Relaxed structures from a DFT study of gaseous Ti(NEtMe)3; name: tris(ethylmethylamido)titanium

They can include metastable forms and fragments. An ion may have rearranged or come apart. Learned potentials proposed many of the starting structures.

The neutral form of Ti(NEtMe)3 (9 C, 24 H, 3 N and 1 Ti atoms, doublet), relaxed in ωB97X-D3(BJ):
37
pbc="F F F"
Ti -0.151 0.068 0.16
C 0.323 3.312 -0.256
C 1.29 2.719 0.762
N 0.997 1.33 1.046
C 1.81 0.787 2.118
H -0.713 3.249 0.114
H 0.555 4.372 -0.448
H 0.369 2.773 -1.215
H 1.239 3.31 1.7
H 2.333 2.828 0.394
H 1.63 1.305 3.082
H 1.591 -0.284 2.274
H 2.893 0.865 1.896
C -1.032 -3.749 0.926
C -1.715 -2.416 0.613
N -1.06 -1.258 1.203
C -1.167 -1.19 2.649
H -1.55 -4.58 0.419
H 0.014 -3.732 0.583
H -1.034 -3.966 2.005
H -2.774 -2.458 0.942
H -1.736 -2.283 -0.482
H -0.754 -0.237 3.017
H -2.224 -1.236 2.975
H -0.625 -2.006 3.163
C 1.964 0.37 -2.335
C 0.519 0.358 -2.821
N -0.412 0.092 -1.746
C -1.78 -0.06 -2.205
H 2.659 0.566 -3.167
H 2.229 -0.603 -1.889
H 2.123 1.144 -1.568
H 0.283 1.328 -3.309
H 0.408 -0.412 -3.612
H -2.464 -0.222 -1.353
H -2.14 0.841 -2.741
H -1.897 -0.924 -2.891

The cation of Ti(NEtMe)3 (9 C, 24 H, 3 N and 1 Ti atoms, charge +1, singlet), relaxed in ωB97X-D3(BJ):
37
pbc="F F F"
Ti -0.007 0.045 -0.241
C -2.336 0.713 -1.347
C -2.401 1.297 0.068
N -1.118 1.127 0.747
C -0.975 1.848 1.997
H -2.223 -0.387 -1.34
H -3.258 0.915 -1.908
H -1.528 1.18 -1.948
H -2.64 2.374 0.005
H -3.216 0.815 0.638
H -1.12 2.933 1.848
H -1.721 1.506 2.735
H 0.027 1.676 2.412
C 1.48 2.015 -1.237
C 2.303 1.467 -0.065
N 1.664 0.276 0.49
C 2.463 -0.474 1.439
H 1.346 1.255 -2.036
H 1.991 2.854 -1.729
H 0.5 2.409 -0.912
H 3.314 1.206 -0.424
H 2.423 2.248 0.708
H 2.702 0.142 2.324
H 1.907 -1.359 1.774
H 3.416 -0.8 0.986
C 0.695 -1.873 -1.945
C 0.072 -2.621 -0.762
N -0.493 -1.674 0.197
C -1.323 -2.256 1.233
H -0.046 -1.221 -2.456
H 1.583 -1.286 -1.648
H 1.042 -2.567 -2.722
H -0.729 -3.285 -1.134
H 0.831 -3.264 -0.281
H -1.718 -1.462 1.881
H -2.168 -2.816 0.796
H -0.739 -2.956 1.857

The anion of Ti(NEtMe)3 (9 C, 24 H, 3 N and 1 Ti atoms, charge -1, triplet), relaxed in ωB97X-D3(BJ):
37
pbc="F F F"
Ti -0.465 -0.026 -0.528
C -1.349 2.987 -0.917
C -2.006 2.488 0.367
N -1.687 1.108 0.615
C -2.187 0.671 1.889
H -1.663 2.366 -1.774
H -1.616 4.036 -1.135
H -0.252 2.912 -0.836
H -1.669 3.138 1.213
H -3.111 2.653 0.302
H -1.807 1.29 2.738
H -3.301 0.706 1.961
H -1.881 -0.37 2.09
C 1.697 0.253 1.823
C 2.344 0.733 0.526
N 1.42 0.715 -0.574
C 2.03 1.21 -1.775
H 0.837 0.892 2.08
H 2.415 0.269 2.662
H 1.317 -0.776 1.709
H 2.759 1.759 0.693
H 3.244 0.098 0.316
H 2.907 0.6 -2.104
H 1.304 1.203 -2.608
H 2.408 2.259 -1.677
C 1.572 -2.586 -1.261
C 0.246 -3.088 -0.696
N -0.665 -2.022 -0.373
C -1.927 -2.543 0.086
H 1.402 -1.984 -2.169
H 2.088 -1.934 -0.54
H 2.234 -3.431 -1.519
H -0.212 -3.789 -1.437
H 0.457 -3.72 0.202
H -2.643 -1.724 0.271
H -2.404 -3.229 -0.654
H -1.838 -3.124 1.036
